Computed properties of BeHgPbSe4 (Ama2)

BeHgPbSe4 was modelled from BeHgGeSe4 (I-4; itself a constructed crystal) by replacing Ge by Pb, then rearranging the Pb and Hg atoms into a pattern of space group Ama2.

Method
Structure relaxed by r2SCAN in the program VASP. Also run on that structure: optB86b-vdW (VASP). Relaxed separately: PBEsol (Quantum ESPRESSO) and the machine-learned potential MACE-MPA-0.

Computing times, on virtual CPUs of a shared Intel Xeon server
Method | k-points | One run
r2SCAN (VASP) | 5×5×4 | not given
r2SCAN (GPAW) | 5×5×4 | 18 min on 8 CPUs
PBEsol (Quantum ESPRESSO) | 5×5×4 | not given
optB86b-vdW (VASP) | 5×5×4 | not given
MS2 (VASP) | 5×5×4 | not given
TM (VASP) | 5×5×4 | not given
MACE-MPA-0 | n/a | under 1 s on 1 CPU
One run is the wall time to compute the 14-atom cell from scratch, at fixed geometry with those k-points, plus any analysis of its bands, orbitals and charges, which differs between methods.

The density of states is a broadened average over interpolated bands, and can be 20% or more from the value at the Fermi level itself.

Structure
Orthorhombic, Ama2 (No. 40), with a = 8.495 Å, b = 8.443 Å, c = 10.519 Å
Be 4b (3/4, 0.240, 0.2514)
Pb 4a (0, 0, 0.5351)
Hg 4a (0, 0, 0.9662)
Se 8c (0.515, 0.219, 0.1538), 4b (1/4, 0.018, 0.8226), 4b (3/4, 0.008, 0.3671)

Properties
Property | Method and value
Formation energy (eV/atom) | r2SCAN gives −0.343, PBEsol gives −0.248, MACE-MPA-0 gives −0.279
Volume per atom (Å³) | r2SCAN gives 26.95, PBEsol gives 25.73, MACE-MPA-0 gives 27.91
Bulk modulus (GPa) | MACE-MPA-0 gives 24
Density of states within 0.4 eV of E_F (states/eV per atom) | r2SCAN gives 0.33, PBEsol gives 0.34, optB86b-vdW gives 0.38

It has no band gap in r2SCAN, and the states at the Fermi level are mainly Se p.

Stability
At 0 K, MACE-MPA-0 finds no imaginary vibration in a supercell of 56 atoms. In r2SCAN another ordering, of space group C2, lies 43 meV/atom lower.